Relaxed structures from a DFT study of CH2NH2 adsorbed on Si-terminated hexagonal MoSi2(10-11)

They can include metastable forms and reference structures, such as a clean host or a free molecule. Learned potentials proposed many of the starting structures, and made any amorphous part.

A slab (CH4Mo18NSi42), relaxed in rev-vdW-DF2 with the first 27 atoms held:
66
Lattice="10.3614 0 0 -1.1248 10.3002 0 0 0 22.5" pbc="T T F"
Si 4.466 0.665 6
Si 9.451 2.389 6.018
Si 7.545 4.098 6
Si 2.169 5.822 6.018
Si 0.262 7.532 6
Si 5.248 9.255 6.018
Si 1.502 1.751 6.596
Si 4.58 5.184 6.596
Si 7.659 8.617 6.596
Si 7.383 1.099 7.139
Mo 5.476 2.832 7.148
Si 0.1 4.532 7.139
Mo 8.555 6.265 7.148
Si 3.179 7.965 7.139
Mo 1.273 9.699 7.148
Mo 9.818 0.487 7.717
Mo 2.536 3.92 7.717
Mo 5.614 7.354 7.717
Si 3.408 1.566 8.296
Mo 8.417 3.292 8.287
Si 6.487 4.999 8.296
Mo 1.134 6.726 8.287
Si -0.796 8.433 8.296
Mo 4.213 10.159 8.287
Si 0.491 2.657 8.839
Si 3.57 6.09 8.839
Si 6.649 9.524 8.839
Si 1.386 0.365 9.396
Si 6.362 2.115 9.412
Si 4.463 3.807 9.369
Si 9.453 5.537 9.417
Si 7.554 7.237 9.373
Si 2.145 8.976 9.433
Si 4.545 8.333 10.027
Si 8.768 1.468 10.077
Si 1.484 4.912 10.085
Mo 2.343 2.553 10.475
Mo 5.42 5.991 10.482
Si 4.253 0.839 10.581
Si 7.349 4.251 10.566
Si 0.064 7.718 10.647
Mo 8.523 9.405 10.557
Mo 6.671 0.204 11.087
Mo 9.781 3.616 11.181
Mo 2.511 7.04 11.152
Mo 5.262 3.058 11.602
Mo 8.301 6.44 11.606
Mo 1.139 9.95 11.671
Si 0.306 1.251 11.819
Si 3.404 4.712 11.828
Si 6.357 8.141 11.831
Si 7.639 2.404 12.237
Si 0.366 5.82 12.219
Si 3.55 9.258 12.177
Si 8.511 0.075 12.813
Si 3.256 1.802 12.82
Si 1.469 3.433 12.815
Si 6.278 5.134 12.812
Si 4.553 6.879 12.866
Si 8.579 8.392 13.062
H 1.193 8.021 13.63
N 0.845 8.982 13.772
C -0.499 8.932 14.388
H 1.511 9.438 14.405
H -0.759 9.942 14.735
H -0.528 8.246 15.253

A slab (CH4Mo18NSi42), relaxed in rev-vdW-DF2 with the first 27 atoms held:
66
Lattice="10.3614 0 0 -1.1248 10.3002 0 0 0 22.5" pbc="T T F"
Si 4.466 0.665 6
Si 9.451 2.389 6.018
Si 7.545 4.098 6
Si 2.169 5.822 6.018
Si 0.262 7.532 6
Si 5.248 9.255 6.018
Si 1.502 1.751 6.596
Si 4.58 5.184 6.596
Si 7.659 8.617 6.596
Si 7.383 1.099 7.139
Mo 5.476 2.832 7.148
Si 0.1 4.532 7.139
Mo 8.555 6.265 7.148
Si 3.179 7.965 7.139
Mo 1.273 9.699 7.148
Mo 9.818 0.487 7.717
Mo 2.536 3.92 7.717
Mo 5.614 7.354 7.717
Si 3.408 1.566 8.296
Mo 8.417 3.292 8.287
Si 6.487 4.999 8.296
Mo 1.134 6.726 8.287
Si -0.796 8.433 8.296
Mo 4.213 10.159 8.287
Si 0.491 2.657 8.839
Si 3.57 6.09 8.839
Si 6.649 9.524 8.839
Si 1.391 0.37 9.383
Si 6.371 2.108 9.42
Si 4.462 3.805 9.38
Si 9.444 5.549 9.421
Si 7.544 7.238 9.376
Si 2.155 8.95 9.422
Si 8.764 1.469 10.059
Si 1.487 4.915 10.076
Si 4.572 8.338 10.081
Si 4.305 0.802 10.489
Mo 5.422 5.987 10.484
Mo 8.499 9.419 10.482
Mo 2.334 2.538 10.579
Si 7.343 4.277 10.576
Si 0.074 7.699 10.59
Mo 9.742 3.642 11.13
Mo 6.72 0.183 11.168
Mo 2.505 7.063 11.189
Mo 5.268 3.028 11.607
Mo 8.342 6.486 11.611
Mo 1.071 9.909 11.624
Si 0.269 1.252 11.787
Si 6.474 8.138 11.838
Si 3.393 4.695 11.871
Si 7.677 2.41 12.208
Si 3.48 9.28 12.232
Si 0.364 5.842 12.263
Si 3.486 1.556 12.73
Si 1.328 3.606 12.731
Si 8.788 0.015 12.843
Si 6.309 5.155 12.827
Si 4.57 6.871 12.836
Si 9.378 8.601 12.825
N 2.9 2.259 14.541
C 1.512 2.815 14.485
H 0.808 1.977 14.594
H 3.584 3.004 14.73
H 3.008 1.538 15.267
H 1.341 3.532 15.302

A slab (CH4Mo18NSi42), relaxed in rev-vdW-DF2 with the first 27 atoms held:
66
Lattice="10.3614 0 0 -1.1248 10.3002 0 0 0 22.5" pbc="T T F"
Si 4.466 0.665 6
Si 9.451 2.389 6.018
Si 7.545 4.098 6
Si 2.169 5.822 6.018
Si 0.262 7.532 6
Si 5.248 9.255 6.018
Si 1.502 1.751 6.596
Si 4.58 5.184 6.596
Si 7.659 8.617 6.596
Si 7.383 1.099 7.139
Mo 5.476 2.832 7.148
Si 0.1 4.532 7.139
Mo 8.555 6.265 7.148
Si 3.179 7.965 7.139
Mo 1.273 9.699 7.148
Mo 9.818 0.487 7.717
Mo 2.536 3.92 7.717
Mo 5.614 7.354 7.717
Si 3.408 1.566 8.296
Mo 8.417 3.292 8.287
Si 6.487 4.999 8.296
Mo 1.134 6.726 8.287
Si -0.796 8.433 8.296
Mo 4.213 10.159 8.287
Si 0.491 2.657 8.839
Si 3.57 6.09 8.839
Si 6.649 9.524 8.839
Si 1.385 0.374 9.377
Si 6.355 2.081 9.419
Si 4.469 3.805 9.38
Si 9.451 5.541 9.423
Si 7.543 7.235 9.381
Si 2.158 8.982 9.419
Si 8.772 1.472 10.08
Si 1.484 4.904 10.067
Si 4.559 8.348 10.069
Mo 2.342 2.556 10.486
Si 7.381 4.235 10.486
Mo 8.497 9.42 10.484
Si 4.278 0.825 10.59
Mo 5.416 5.97 10.583
Si 0.057 7.707 10.579
Mo 2.455 7.076 11.131
Mo 6.709 0.19 11.195
Mo 9.795 3.616 11.166
Mo 5.272 3.027 11.605
Mo 8.342 6.464 11.624
Mo 1.058 9.917 11.61
Si 0.315 1.271 11.839
Si 3.354 4.689 11.811
Si 6.494 8.149 11.819
Si 7.674 2.431 12.232
Si 0.389 5.838 12.213
Si 3.438 9.262 12.263
Si 6.567 4.966 12.748
Si 4.42 7.032 12.708
Si 8.789 0.014 12.839
Si 3.214 1.731 12.824
Si 1.495 3.447 12.847
Si 9.391 8.59 12.832
H 4.918 4.389 14.472
N 5.555 5.2 14.499
C 4.772 6.475 14.525
H 5.4 7.252 14.984
H 3.857 6.364 15.125
H 6.169 5.096 15.318

A slab (CH4Mo18NSi42), relaxed in rev-vdW-DF2 with the first 27 atoms held:
66
Lattice="10.3614 0 0 -1.1248 10.3002 0 0 0 22.5" pbc="T T F"
Si 4.466 0.665 6
Si 9.451 2.389 6.018
Si 7.545 4.098 6
Si 2.169 5.822 6.018
Si 0.262 7.532 6
Si 5.248 9.255 6.018
Si 1.502 1.751 6.596
Si 4.58 5.184 6.596
Si 7.659 8.617 6.596
Si 7.383 1.099 7.139
Mo 5.476 2.832 7.148
Si 0.1 4.532 7.139
Mo 8.555 6.265 7.148
Si 3.179 7.965 7.139
Mo 1.273 9.699 7.148
Mo 9.818 0.487 7.717
Mo 2.536 3.92 7.717
Mo 5.614 7.354 7.717
Si 3.408 1.566 8.296
Mo 8.417 3.292 8.287
Si 6.487 4.999 8.296
Mo 1.134 6.726 8.287
Si -0.796 8.433 8.296
Mo 4.213 10.159 8.287
Si 0.491 2.657 8.839
Si 3.57 6.09 8.839
Si 6.649 9.524 8.839
Si 1.388 0.374 9.361
Si 6.376 2.112 9.411
Si 4.471 3.805 9.366
Si 9.424 5.541 9.444
Si 7.551 7.235 9.392
Si 2.155 8.969 9.417
Si 1.463 4.908 10.048
Si 8.767 1.484 10.079
Si 4.554 8.331 10.062
Mo 2.333 2.559 10.48
Mo 8.504 9.432 10.47
Si 4.261 0.813 10.552
Mo 5.451 5.972 10.55
Si 0.061 7.703 10.58
Si 7.346 4.296 10.677
Mo 2.492 7.058 11.129
Mo 6.689 0.193 11.159
Mo 9.782 3.613 11.19
Mo 5.21 2.99 11.583
Mo 1.06 9.932 11.595
Mo 8.401 6.562 11.673
Si 0.319 1.277 11.812
Si 3.293 4.696 11.828
Si 6.425 8.142 11.787
Si 7.635 2.365 12.204
Si 0.441 5.83 12.209
Si 3.441 9.277 12.227
Si 3.21 1.697 12.806
Si 4.433 6.94 12.847
Si -0.914 8.718 12.796
Si 7.583 10.284 12.812
Si 1.486 3.431 12.866
Si 5.566 4.904 13.045
N 7.888 6.195 13.955
H 7.562 4.149 14.291
C 6.984 5.085 14.328
H 7.485 7.087 14.259
H 8.784 6.106 14.447
H 6.582 5.203 15.349

A slab (CH4Mo18NSi42), relaxed in rev-vdW-DF2 with the first 27 atoms held:
66
Lattice="10.3614 0 0 -1.1248 10.3002 0 0 0 22.5" pbc="T T F"
Si 4.466 0.665 6
Si 9.451 2.389 6.018
Si 7.545 4.098 6
Si 2.169 5.822 6.018
Si 0.262 7.532 6
Si 5.248 9.255 6.018
Si 1.502 1.751 6.596
Si 4.58 5.184 6.596
Si 7.659 8.617 6.596
Si 7.383 1.099 7.139
Mo 5.476 2.832 7.148
Si 0.1 4.532 7.139
Mo 8.555 6.265 7.148
Si 3.179 7.965 7.139
Mo 1.273 9.699 7.148
Mo 9.818 0.487 7.717
Mo 2.536 3.92 7.717
Mo 5.614 7.354 7.717
Si 3.408 1.566 8.296
Mo 8.417 3.292 8.287
Si 6.487 4.999 8.296
Mo 1.134 6.726 8.287
Si -0.796 8.433 8.296
Mo 4.213 10.159 8.287
Si 0.491 2.657 8.839
Si 3.57 6.09 8.839
Si 6.649 9.524 8.839
Si 1.386 0.372 9.366
Si 6.359 2.111 9.421
Si 4.468 3.808 9.374
Si 9.45 5.534 9.432
Si 7.562 7.23 9.365
Si 2.149 8.968 9.431
Si 8.766 1.477 10.071
Si 1.493 4.915 10.09
Si 4.555 8.331 10.053
Mo 2.348 2.554 10.479
Mo 5.428 5.998 10.492
Mo 8.499 9.421 10.477
Si 4.266 0.827 10.598
Si 7.35 4.278 10.606
Si 0.085 7.703 10.59
Mo 6.707 0.179 11.147
Mo 9.784 3.624 11.185
Mo 2.532 7.038 11.225
Mo 5.263 3.034 11.607
Mo 8.339 6.485 11.629
Mo 1.034 9.929 11.586
Si 6.496 8.17 11.702
Si 0.295 1.274 11.81
Si 3.387 4.665 11.861
Si 7.665 2.394 12.214
Si 3.379 9.252 12.246
Si 0.383 5.851 12.257
Si 3.201 1.711 12.818
Si 1.463 3.421 12.834
Si 4.516 6.77 12.846
Si 9.394 8.598 12.829
Si 7.625 10.292 12.819
Si 6.287 5.112 12.874
N 3.877 9.188 14.169
C 4.623 7.909 14.435
H 4.438 10.02 14.395
H 5.663 8.128 14.71
H 3.005 9.24 14.711
H 4.139 7.375 15.265
